Relaxed structures from a DFT study of SiCl4 adsorbed on bare IrO2(110)

They can include metastable forms and reference structures, such as a clean host or a free molecule. Learned potentials proposed many of the starting structures, and made any amorphous part.

A slab (Cl4Ir36O72Si), relaxed in r2SCAN+rVV10 with the first 36 atoms held:
113
Lattice="11.395 0 0 -4.3741 10.5221 0 0 0 30" pbc="T T F"
O 0 0 5
O 8.767 1.754 5
O 6.139 3.507 5
O 3.51 5.261 5
O 0.882 7.015 5
O -1.746 8.768 5
O 2.398 0.747 6.21
Ir 4.383 0.877 6.21
Ir 10.081 0.877 6.21
O 6.369 1.006 6.21
O -0.23 2.501 6.21
Ir 1.755 2.631 6.21
Ir 7.453 2.631 6.21
O 3.741 2.76 6.21
O 8.537 4.255 6.21
Ir -0.873 4.384 6.21
Ir 4.824 4.384 6.21
O 1.113 4.513 6.21
O 5.908 6.008 6.21
Ir 2.196 6.138 6.21
Ir 7.894 6.138 6.21
O -1.516 6.267 6.21
O 3.28 7.762 6.21
Ir -0.432 7.891 6.21
Ir 5.266 7.891 6.21
O 7.251 8.021 6.21
O 0.652 9.516 6.21
Ir -3.06 9.645 6.21
Ir 2.638 9.645 6.21
O 4.623 9.774 6.21
O 0 0 7.419
O 8.767 1.754 7.419
O 6.139 3.507 7.419
O 3.51 5.261 7.419
O 0.882 7.015 7.419
O -1.746 8.768 7.419
O 4.247 0.668 8.122
O 1.629 2.446 8.125
O -0.999 4.203 8.13
O 7.774 5.951 8.13
O 5.144 7.704 8.125
O 2.498 9.439 8.122
O 6.741 1.564 9.278
Ir 3.031 1.691 9.337
O 4.114 3.317 9.279
Ir 0.399 3.446 9.344
O 1.48 5.07 9.288
O -1.148 6.818 9.295
Ir 6.54 6.952 9.344
O 7.624 8.574 9.288
Ir 3.908 8.709 9.337
O 4.994 10.333 9.279
Ir 1.283 10.461 9.339
O 1.945 0.066 9.442
Ir 8.726 1.691 9.365
O -0.682 1.819 9.429
Ir 6.097 3.445 9.365
O 8.082 3.573 9.421
Ir 3.467 5.198 9.368
Ir 9.166 5.198 9.353
O 5.452 5.329 9.428
Ir 0.839 6.95 9.371
O 2.825 7.082 9.442
Ir -1.789 8.703 9.371
O 0.197 8.835 9.447
Ir 6.979 10.458 9.368
O 1.818 2.716 10.55
O 5.32 7.982 10.55
O 4.446 0.971 10.555
O -0.869 4.381 10.576
O 7.889 6.14 10.576
O 2.7 9.739 10.555
O 8.674 1.611 11.318
O 6.043 3.367 11.318
O 3.418 5.122 11.32
O 0.792 6.878 11.323
O -1.837 8.633 11.323
O 6.928 10.384 11.32
Ir 1.662 2.48 12.449
Ir 5.162 7.748 12.45
O 2.306 0.605 12.525
Ir 4.287 0.73 12.462
Ir 9.983 0.729 12.548
O -0.314 2.343 12.496
Ir 7.355 2.485 12.543
O 8.436 4.104 12.461
Ir -0.966 4.241 12.507
Ir 4.726 4.237 12.548
O 5.794 5.87 12.496
Ir 7.797 5.997 12.507
O 3.184 7.623 12.525
Ir -0.523 7.755 12.549
O 0.56 9.378 12.53
Ir 2.539 9.5 12.462
O 6.274 0.864 12.595
O 3.644 2.615 12.599
O 1.029 4.366 12.586
Ir 2.103 5.993 12.55
O -1.605 6.133 12.579
O 7.147 7.888 12.586
Ir -3.158 9.503 12.55
O 4.527 9.629 12.599
O 8.675 1.621 13.713
O 6.052 3.372 13.713
O 3.433 5.141 13.719
O 0.805 6.892 13.719
O -1.829 8.65 13.719
O 6.94 10.405 13.718
Cl -1.009 3.987 14.934
Cl 7.579 5.859 14.934
Si -2.057 5.455 15.958
Cl -0.972 7.082 16.266
Cl 8.757 4.584 17.671

A slab (Cl4Ir36O72Si), relaxed in r2SCAN+rVV10 with the first 36 atoms held:
113
Lattice="11.395 0 0 -4.3741 10.5221 0 0 0 30" pbc="T T F"
O 0 0 5
O 8.767 1.754 5
O 6.139 3.507 5
O 3.51 5.261 5
O 0.882 7.015 5
O -1.746 8.768 5
O 2.398 0.747 6.21
Ir 4.383 0.877 6.21
Ir 10.081 0.877 6.21
O 6.369 1.006 6.21
O -0.23 2.501 6.21
Ir 1.755 2.631 6.21
Ir 7.453 2.631 6.21
O 3.741 2.76 6.21
O 8.537 4.255 6.21
Ir -0.873 4.384 6.21
Ir 4.824 4.384 6.21
O 1.113 4.513 6.21
O 5.908 6.008 6.21
Ir 2.196 6.138 6.21
Ir 7.894 6.138 6.21
O -1.516 6.267 6.21
O 3.28 7.762 6.21
Ir -0.432 7.891 6.21
Ir 5.266 7.891 6.21
O 7.251 8.021 6.21
O 0.652 9.516 6.21
Ir -3.06 9.645 6.21
Ir 2.638 9.645 6.21
O 4.623 9.774 6.21
O 0 0 7.419
O 8.767 1.754 7.419
O 6.139 3.507 7.419
O 3.51 5.261 7.419
O 0.882 7.015 7.419
O -1.746 8.768 7.419
O 4.241 0.665 8.122
O 1.615 2.42 8.123
O -1.014 4.171 8.122
O 7.762 5.949 8.127
O 5.124 7.679 8.128
O 2.514 9.451 8.127
O 6.737 1.559 9.275
Ir 3.025 1.687 9.339
O 4.109 3.312 9.273
Ir 0.397 3.44 9.339
O 1.481 5.066 9.273
Ir 9.165 5.194 9.338
O -1.146 6.819 9.276
Ir 6.531 6.951 9.349
O 7.615 8.572 9.283
Ir 3.912 8.699 9.349
O 4.993 10.322 9.283
Ir 1.278 10.456 9.338
O 1.94 0.061 9.449
Ir 8.721 1.684 9.369
O -0.688 1.815 9.449
Ir 6.093 3.439 9.366
O 8.079 3.569 9.443
Ir 3.465 5.193 9.365
O 5.452 5.322 9.436
Ir 0.837 6.946 9.366
O 2.822 7.077 9.436
Ir -1.792 8.699 9.369
O 0.194 8.83 9.443
Ir 6.975 10.453 9.37
O 4.438 0.958 10.555
O 1.815 2.719 10.557
O -0.819 4.465 10.555
O 7.954 6.221 10.555
O 5.268 7.895 10.587
O 2.691 9.732 10.555
O 8.663 1.602 11.32
O 6.035 3.35 11.317
O 3.405 5.103 11.316
O 0.777 6.859 11.316
O -1.846 8.614 11.32
O 6.917 10.367 11.322
O 2.29 0.589 12.52
Ir 4.273 0.712 12.458
Ir 9.97 0.716 12.55
O -0.335 2.341 12.52
Ir 1.645 2.466 12.459
Ir 7.342 2.469 12.549
O 8.43 4.096 12.515
Ir -0.983 4.218 12.458
Ir 4.716 4.22 12.543
O 5.811 5.834 12.479
Ir 2.086 5.974 12.543
Ir 7.786 5.971 12.451
O 3.157 7.605 12.479
Ir -0.538 7.727 12.549
Ir 5.157 7.729 12.53
O 0.546 9.357 12.515
Ir -3.165 9.481 12.549
Ir 2.525 9.482 12.451
O 6.26 0.842 12.606
O 3.633 2.597 12.598
O 1.004 4.351 12.598
O -1.625 6.104 12.607
O 7.155 7.854 12.601
O 4.506 9.622 12.601
O 8.68 1.634 13.713
O 6.043 3.37 13.712
O 3.41 5.11 13.707
O 0.792 6.873 13.712
O -1.822 8.642 13.713
O 6.917 10.365 13.716
Cl 4.911 7.361 14.915
Cl 7.769 8.594 16.16
Cl 4.963 10.473 16.161
Si 5.781 8.66 16.339
Cl 5.195 7.784 18.062

A slab (Cl4Ir36O72Si), relaxed in r2SCAN+rVV10 with the first 36 atoms held:
113
Lattice="11.395 0 0 -4.3741 10.5221 0 0 0 30" pbc="T T F"
O 0 0 5
O 8.767 1.754 5
O 6.139 3.507 5
O 3.51 5.261 5
O 0.882 7.015 5
O -1.746 8.768 5
O 2.398 0.747 6.21
Ir 4.383 0.877 6.21
Ir 10.081 0.877 6.21
O 6.369 1.006 6.21
O -0.23 2.501 6.21
Ir 1.755 2.631 6.21
Ir 7.453 2.631 6.21
O 3.741 2.76 6.21
O 8.537 4.255 6.21
Ir -0.873 4.384 6.21
Ir 4.824 4.384 6.21
O 1.113 4.513 6.21
O 5.908 6.008 6.21
Ir 2.196 6.138 6.21
Ir 7.894 6.138 6.21
O -1.516 6.267 6.21
O 3.28 7.762 6.21
Ir -0.432 7.891 6.21
Ir 5.266 7.891 6.21
O 7.251 8.021 6.21
O 0.652 9.516 6.21
Ir -3.06 9.645 6.21
Ir 2.638 9.645 6.21
O 4.623 9.774 6.21
O 0 0 7.419
O 8.767 1.754 7.419
O 6.139 3.507 7.419
O 3.51 5.261 7.419
O 0.882 7.015 7.419
O -1.746 8.768 7.419
O 4.307 0.745 8.13
O 1.659 2.494 8.127
O -0.994 4.203 8.127
O 7.805 5.997 8.127
O 5.173 7.77 8.13
O 2.512 9.457 8.125
O 6.76 1.578 9.303
Ir 3.045 1.713 9.337
O 4.127 3.34 9.303
Ir 0.407 3.469 9.347
O 1.49 5.092 9.312
Ir 9.185 5.215 9.347
O -1.126 6.838 9.311
Ir 6.552 6.976 9.337
O 7.639 8.6 9.304
Ir 3.912 8.736 9.349
O 5.001 10.355 9.302
Ir 1.309 10.473 9.349
O 1.96 0.088 9.415
Ir 8.741 1.714 9.365
O -0.668 1.838 9.411
Ir 6.111 3.465 9.366
O 8.093 3.596 9.412
Ir 3.478 5.223 9.363
O 5.468 5.351 9.414
Ir 0.854 6.973 9.38
O 2.838 7.103 9.418
Ir -1.768 8.724 9.363
O 0.213 8.855 9.417
Ir 6.992 10.48 9.366
O 4.439 0.959 10.555
O 1.818 2.713 10.55
O -0.886 4.364 10.578
O 7.946 6.228 10.55
O 5.321 7.974 10.555
O 2.621 9.62 10.579
O 8.71 1.668 11.318
O 6.089 3.415 11.316
O 3.47 5.183 11.317
O -1.802 8.701 11.317
O 6.955 10.441 11.316
O 0.823 6.925 11.358
O 2.346 0.656 12.537
Ir 4.335 0.779 12.46
O -0.276 2.409 12.521
Ir 1.702 2.53 12.452
O 8.469 4.178 12.521
Ir -0.922 4.311 12.534
Ir 4.781 4.282 12.549
O 5.845 5.925 12.537
Ir 2.187 6.014 12.546
Ir 7.821 6.049 12.452
O 3.229 7.662 12.536
Ir -0.543 7.835 12.546
Ir 5.194 7.809 12.46
O 0.58 9.43 12.535
Ir -3.138 9.565 12.549
Ir 10.02 0.795 12.55
O 6.317 0.921 12.558
Ir 7.401 2.542 12.55
O 3.691 2.66 12.583
O 1.083 4.412 12.562
O -1.598 6.201 12.562
O 7.179 7.937 12.583
Ir 2.576 9.554 12.577
O 4.565 9.694 12.558
O 8.739 1.712 13.712
O 6.102 3.436 13.713
O 3.485 5.158 13.714
O -1.831 8.706 13.714
O 6.969 10.46 13.713
O 0.764 6.837 13.876
Cl -0.852 4.416 14.925
Cl 2.544 9.506 14.854
Si 0.334 6.192 15.29
Cl 1.894 5.544 16.356
Cl -0.863 7.384 16.356

A slab (Cl4Ir36O72Si), relaxed in rev-vdW-DF2 with the first 36 atoms held:
113
Lattice="11.4679 0 0 -4.4021 10.5894 0 0 0 30.192" pbc="T T F"
O 0 0 5.032
O 8.823 1.765 5.032
O 6.178 3.529 5.032
O 3.533 5.295 5.032
O 0.888 7.06 5.032
O -1.757 8.824 5.032
O 2.413 0.752 6.25
Ir 4.411 0.883 6.25
Ir 10.146 0.883 6.25
O 6.41 1.012 6.25
O -0.232 2.517 6.25
Ir 1.766 2.648 6.25
Ir 7.501 2.648 6.25
O 3.765 2.778 6.25
O 8.592 4.282 6.25
Ir -0.879 4.412 6.25
Ir 4.855 4.412 6.25
O 1.12 4.542 6.25
O 5.946 6.046 6.25
Ir 2.21 6.177 6.25
Ir 7.944 6.177 6.25
O -1.526 6.307 6.25
O 3.301 7.812 6.25
Ir -0.435 7.941 6.25
Ir 5.3 7.941 6.25
O 7.297 8.072 6.25
O 0.656 9.577 6.25
Ir -3.08 9.707 6.25
Ir 2.655 9.707 6.25
O 4.653 9.837 6.25
O 0 0 7.467
O 8.823 1.765 7.467
O 6.178 3.529 7.467
O 3.533 5.295 7.467
O 0.888 7.06 7.467
O -1.757 8.824 7.467
O 4.251 0.64 8.187
O 1.602 2.414 8.192
O -1.044 4.177 8.201
O 7.791 5.933 8.201
O 5.147 7.701 8.192
O 2.492 9.466 8.187
O 6.772 1.555 9.322
O 4.127 3.32 9.324
O 1.477 5.083 9.334
O -1.168 6.843 9.342
O 7.66 8.61 9.334
O 5.014 10.38 9.324
Ir 3.037 1.682 9.404
Ir 8.769 1.682 9.427
Ir 0.389 3.448 9.414
Ir 6.123 3.448 9.427
Ir 3.476 5.212 9.43
Ir 9.212 5.212 9.425
Ir 0.831 6.976 9.433
Ir 6.567 6.978 9.413
Ir -1.813 8.74 9.433
Ir 3.92 8.744 9.404
Ir 1.278 10.508 9.405
Ir 7.011 10.505 9.43
O 1.944 0.046 9.525
O -0.701 1.809 9.515
O 8.119 3.574 9.508
O 5.472 5.342 9.515
O 2.829 7.107 9.525
O 0.185 8.871 9.529
O 4.466 0.962 10.626
O 1.826 2.721 10.621
O 5.345 8.025 10.621
O 2.707 9.788 10.625
O -0.873 4.407 10.656
O 7.937 6.18 10.656
O 8.707 1.586 11.393
O 6.057 3.354 11.393
O 3.418 5.125 11.398
O 0.778 6.894 11.399
O -1.868 8.66 11.399
O 6.953 10.418 11.398
Ir 1.652 2.459 12.545
O 8.469 4.098 12.545
Ir 5.17 7.764 12.545
O 2.303 0.579 12.639
Ir 4.292 0.7 12.56
Ir 10.024 0.698 12.634
O -0.334 2.324 12.596
Ir 7.378 2.464 12.627
Ir -0.993 4.233 12.595
Ir 4.732 4.229 12.634
O 5.807 5.879 12.596
Ir 2.094 5.997 12.637
Ir 7.823 6.002 12.595
O 3.183 7.643 12.639
Ir -0.548 7.772 12.634
O 0.544 9.409 12.643
Ir -3.201 9.53 12.637
Ir 2.532 9.526 12.56
O 6.289 0.831 12.7
O 3.642 2.593 12.704
O 1.013 4.355 12.688
O -1.64 6.136 12.675
O 7.165 7.901 12.688
O 4.529 9.653 12.704
O 8.709 1.599 13.805
O 6.069 3.361 13.805
O 3.432 5.138 13.812
O 0.784 6.9 13.812
O -1.865 8.668 13.812
O 6.96 10.436 13.812
Cl -1.045 3.97 15.036
Cl 7.6 5.854 15.036
Si -2.095 5.454 16.07
Cl -1.002 7.092 16.38
Cl 8.789 4.579 17.796

A slab (Cl4Ir36O72Si), relaxed in vdW-DF2 with the first 36 atoms held:
113
Lattice="11.7722 0 0 -4.5189 10.8703 0 0 0 30.993" pbc="T T F"
O 0 0 5.166
O 9.057 1.812 5.166
O 6.342 3.623 5.166
O 3.626 5.435 5.166
O 0.911 7.247 5.166
O -1.804 9.058 5.166
O 2.477 0.772 6.416
Ir 4.528 0.906 6.416
Ir 10.415 0.906 6.416
O 6.58 1.039 6.416
O -0.238 2.584 6.416
Ir 1.813 2.718 6.416
Ir 7.7 2.718 6.416
O 3.865 2.851 6.416
O 8.82 4.396 6.416
Ir -0.902 4.529 6.416
Ir 4.984 4.529 6.416
O 1.15 4.662 6.416
O 6.104 6.207 6.416
Ir 2.269 6.341 6.416
Ir 8.155 6.341 6.416
O -1.566 6.474 6.416
O 3.389 8.019 6.416
Ir -0.446 8.152 6.416
Ir 5.44 8.152 6.416
O 7.491 8.287 6.416
O 0.674 9.831 6.416
Ir -3.161 9.964 6.416
Ir 2.725 9.964 6.416
O 4.776 10.098 6.416
O 0 0 7.665
O 9.057 1.812 7.665
O 6.342 3.623 7.665
O 3.626 5.435 7.665
O 0.911 7.247 7.665
O -1.804 9.058 7.665
O 4.391 0.699 8.411
O 1.669 2.514 8.416
O -1.047 4.325 8.426
O 8.022 6.128 8.426
O 5.308 7.942 8.416
O 2.586 9.758 8.411
O 6.963 1.614 9.596
O 4.248 3.426 9.597
O 1.529 5.236 9.605
O -1.186 7.044 9.613
O 7.875 8.857 9.605
O 5.159 10.673 9.597
Ir 3.13 1.747 9.663
Ir 9.015 1.747 9.684
Ir 0.414 3.559 9.673
Ir 6.299 3.559 9.684
Ir 3.583 5.37 9.687
Ir 9.47 5.372 9.685
Ir 0.867 7.181 9.689
Ir 6.755 7.184 9.673
Ir -1.847 8.993 9.689
Ir 4.038 8.996 9.663
Ir 1.325 10.807 9.664
Ir 7.21 10.805 9.687
O 2.01 0.069 9.765
O -0.705 1.879 9.758
O 8.349 3.691 9.754
O 5.633 5.505 9.758
O 2.919 7.317 9.765
O 0.205 9.129 9.767
O 4.583 0.984 10.922
O 1.873 2.79 10.919
O 5.484 8.236 10.919
O 2.777 10.044 10.922
O -0.882 4.543 10.951
O 8.16 6.364 10.951
O 8.965 1.668 11.704
O 6.244 3.483 11.704
O 3.536 5.301 11.709
O 0.828 7.119 11.709
O -1.89 8.933 11.709
O 7.165 10.735 11.709
Ir 4.435 0.763 12.913
Ir 1.724 2.57 12.9
O 8.722 4.251 12.909
Ir -0.991 4.389 12.932
Ir 8.06 6.204 12.932
Ir 5.338 8.014 12.899
Ir 2.629 9.823 12.913
O 2.392 0.638 13.003
Ir 10.32 0.761 12.988
O -0.315 2.432 12.964
Ir 7.603 2.573 12.979
Ir 4.887 4.386 12.988
O 1.068 4.515 13.043
O 5.994 6.078 12.964
Ir 2.178 6.2 12.991
O -1.654 6.342 13.022
O 3.298 7.889 13.003
Ir -0.534 8.021 12.985
O 7.386 8.154 13.043
O 0.587 9.701 13.005
Ir -3.256 9.826 12.991
O 6.485 0.897 13.058
O 3.768 2.706 13.062
O 4.679 9.953 13.061
O 8.97 1.687 14.181
O 6.26 3.495 14.181
O 3.549 5.315 14.189
O 0.83 7.123 14.187
O -1.887 8.936 14.187
O 7.172 10.752 14.189
Cl -1.049 4.152 15.547
Cl 7.863 6.06 15.547
Si -2.119 5.646 16.584
Cl -1.01 7.308 16.852
Cl 9.087 4.797 18.353

A slab (Cl4Ir36O72Si), relaxed in rev-vdW-DF2 with the first 36 atoms held:
113
Lattice="11.4679 0 0 -4.4021 10.5894 0 0 0 30.192" pbc="T T F"
O 0 0 5.032
O 8.823 1.765 5.032
O 6.178 3.529 5.032
O 3.533 5.295 5.032
O 0.888 7.06 5.032
O -1.757 8.824 5.032
O 2.413 0.752 6.25
Ir 4.411 0.883 6.25
Ir 10.146 0.883 6.25
O 6.41 1.012 6.25
O -0.232 2.517 6.25
Ir 1.766 2.648 6.25
Ir 7.501 2.648 6.25
O 3.765 2.778 6.25
O 8.592 4.282 6.25
Ir -0.879 4.412 6.25
Ir 4.855 4.412 6.25
O 1.12 4.542 6.25
O 5.946 6.046 6.25
Ir 2.21 6.177 6.25
Ir 7.944 6.177 6.25
O -1.526 6.307 6.25
O 3.301 7.812 6.25
Ir -0.435 7.941 6.25
Ir 5.3 7.941 6.25
O 7.297 8.072 6.25
O 0.656 9.577 6.25
Ir -3.08 9.707 6.25
Ir 2.655 9.707 6.25
O 4.653 9.837 6.25
O 0 0 7.467
O 8.823 1.765 7.467
O 6.178 3.529 7.467
O 3.533 5.295 7.467
O 0.888 7.06 7.467
O -1.757 8.824 7.467
O 4.283 0.667 8.197
O 1.614 2.433 8.194
O -1.038 4.174 8.195
O 7.804 5.954 8.194
O 5.15 7.74 8.197
O 2.491 9.461 8.194
O 6.781 1.557 9.339
O 4.132 3.33 9.337
O 1.478 5.093 9.349
O -1.155 6.85 9.348
O 7.667 8.623 9.338
O 5.013 10.389 9.338
Ir 3.042 1.691 9.405
Ir 8.775 1.693 9.428
Ir 0.391 3.458 9.415
Ir 6.128 3.456 9.428
Ir 3.479 5.226 9.425
Ir 9.221 5.218 9.415
Ir 0.839 6.986 9.443
Ir 6.572 6.988 9.405
Ir -1.8 8.748 9.425
Ir 3.918 8.759 9.417
Ir 1.294 10.51 9.417
Ir 7.017 10.515 9.428
O 1.95 0.056 9.51
O -0.695 1.817 9.504
O 8.123 3.586 9.505
O 5.481 5.352 9.509
O 2.834 7.116 9.51
O 0.193 8.878 9.509
O 4.46 0.96 10.627
O 1.828 2.725 10.621
O 7.993 6.264 10.621
O 5.352 8.017 10.627
O -0.9 4.38 10.657
O 2.623 9.66 10.66
O 8.728 1.622 11.393
O 6.09 3.383 11.393
O 3.456 5.162 11.395
O 0.791 6.914 11.432
O -1.85 8.702 11.395
O 6.964 10.452 11.393
Ir 1.674 2.485 12.546
Ir 7.83 6.03 12.546
O 2.323 0.606 12.644
Ir 4.32 0.725 12.554
Ir 10.045 0.742 12.634
O -0.312 2.369 12.616
Ir 7.409 2.501 12.634
Ir 4.77 4.249 12.636
O 8.486 4.151 12.617
Ir -0.966 4.282 12.621
O 5.846 5.908 12.644
Ir 2.16 5.993 12.63
O 3.215 7.653 12.631
Ir -0.585 7.825 12.63
Ir 5.189 7.797 12.554
O 0.543 9.436 12.63
Ir -3.198 9.566 12.636
O 6.314 0.866 12.66
O 3.672 2.613 12.693
O 1.052 4.378 12.663
O -1.651 6.181 12.663
O 7.182 7.924 12.693
Ir 2.554 9.556 12.669
O 4.555 9.692 12.66
O 8.755 1.664 13.804
O 6.103 3.4 13.805
O 3.468 5.132 13.807
O -1.882 8.702 13.807
O 6.975 10.47 13.805
O 0.731 6.824 13.964
Cl -0.9 4.379 15.024
Cl 2.521 9.508 14.956
Si 0.295 6.17 15.39
Cl 1.868 5.518 16.459
Cl -0.912 7.373 16.459

A slab (Cl4Ir36O72Si), relaxed in vdW-DF2 with the first 36 atoms held:
113
Lattice="11.7722 0 0 -4.5189 10.8703 0 0 0 30.993" pbc="T T F"
O 0 0 5.166
O 9.057 1.812 5.166
O 6.342 3.623 5.166
O 3.626 5.435 5.166
O 0.911 7.247 5.166
O -1.804 9.058 5.166
O 2.477 0.772 6.416
Ir 4.528 0.906 6.416
Ir 10.415 0.906 6.416
O 6.58 1.039 6.416
O -0.238 2.584 6.416
Ir 1.813 2.718 6.416
Ir 7.7 2.718 6.416
O 3.865 2.851 6.416
O 8.82 4.396 6.416
Ir -0.902 4.529 6.416
Ir 4.984 4.529 6.416
O 1.15 4.662 6.416
O 6.104 6.207 6.416
Ir 2.269 6.341 6.416
Ir 8.155 6.341 6.416
O -1.566 6.474 6.416
O 3.389 8.019 6.416
Ir -0.446 8.152 6.416
Ir 5.44 8.152 6.416
O 7.491 8.287 6.416
O 0.674 9.831 6.416
Ir -3.161 9.964 6.416
Ir 2.725 9.964 6.416
O 4.776 10.098 6.416
O 0 0 7.665
O 9.057 1.812 7.665
O 6.342 3.623 7.665
O 3.626 5.435 7.665
O 0.911 7.247 7.665
O -1.804 9.058 7.665
O 4.423 0.726 8.421
O 1.685 2.538 8.418
O -1.034 4.331 8.421
O 8.039 6.153 8.418
O 5.314 7.986 8.421
O 2.586 9.757 8.42
O 6.974 1.617 9.613
O 4.254 3.437 9.61
O 1.531 5.248 9.623
O -1.172 7.051 9.623
O 7.883 8.871 9.611
O 5.158 10.684 9.612
O 2.018 0.08 9.748
Ir 3.137 1.756 9.663
Ir 9.022 1.76 9.684
O -0.698 1.888 9.744
Ir 0.416 3.571 9.676
Ir 6.305 3.569 9.683
O 8.354 3.703 9.745
Ir 3.586 5.386 9.678
Ir 9.48 5.378 9.676
O 5.641 5.517 9.747
Ir 0.875 7.193 9.701
Ir 6.76 7.194 9.663
Ir -1.833 9.002 9.678
Ir 4.035 9.014 9.678
Ir 1.345 10.81 9.678
Ir 7.217 10.816 9.683
O 2.924 7.328 9.752
O 0.214 9.136 9.751
O 4.577 0.981 10.922
O 1.872 2.789 10.917
O 8.199 6.423 10.917
O 5.491 8.226 10.922
O -0.915 4.509 10.954
O 2.702 9.931 10.955
O 8.989 1.709 11.704
O 6.28 3.515 11.703
O 3.576 5.34 11.704
O 0.841 7.142 11.749
O -1.872 8.975 11.704
O 7.177 10.772 11.703
Ir 4.464 0.789 12.904
Ir 1.748 2.597 12.896
Ir 8.069 6.235 12.896
Ir 5.357 8.048 12.904
O 2.412 0.668 13.008
Ir 10.34 0.805 12.985
O 6.51 0.934 13.009
O -0.291 2.476 12.983
Ir 7.636 2.61 12.985
O 3.8 2.728 13.045
O 8.74 4.305 12.983
Ir -0.961 4.44 12.967
Ir 4.929 4.405 12.989
O 1.112 4.539 13.008
O 6.033 6.107 13.008
Ir 2.254 6.193 12.979
O -1.666 6.393 13.008
O 3.333 7.896 12.996
Ir -0.577 8.082 12.978
O 7.402 8.18 13.045
O 0.582 9.732 12.995
Ir -3.255 9.866 12.989
Ir 2.651 9.853 13.026
O 4.706 9.993 13.009
O 9.013 1.745 14.178
O 6.291 3.528 14.18
O 3.588 5.305 14.18
O -1.909 8.973 14.18
O 7.185 10.787 14.18
O 0.779 7.049 14.37
Cl 2.629 9.821 15.371
Cl -0.853 4.602 15.481
Si 0.365 6.427 15.822
Cl 1.959 5.778 16.901
Cl -0.847 7.65 16.901
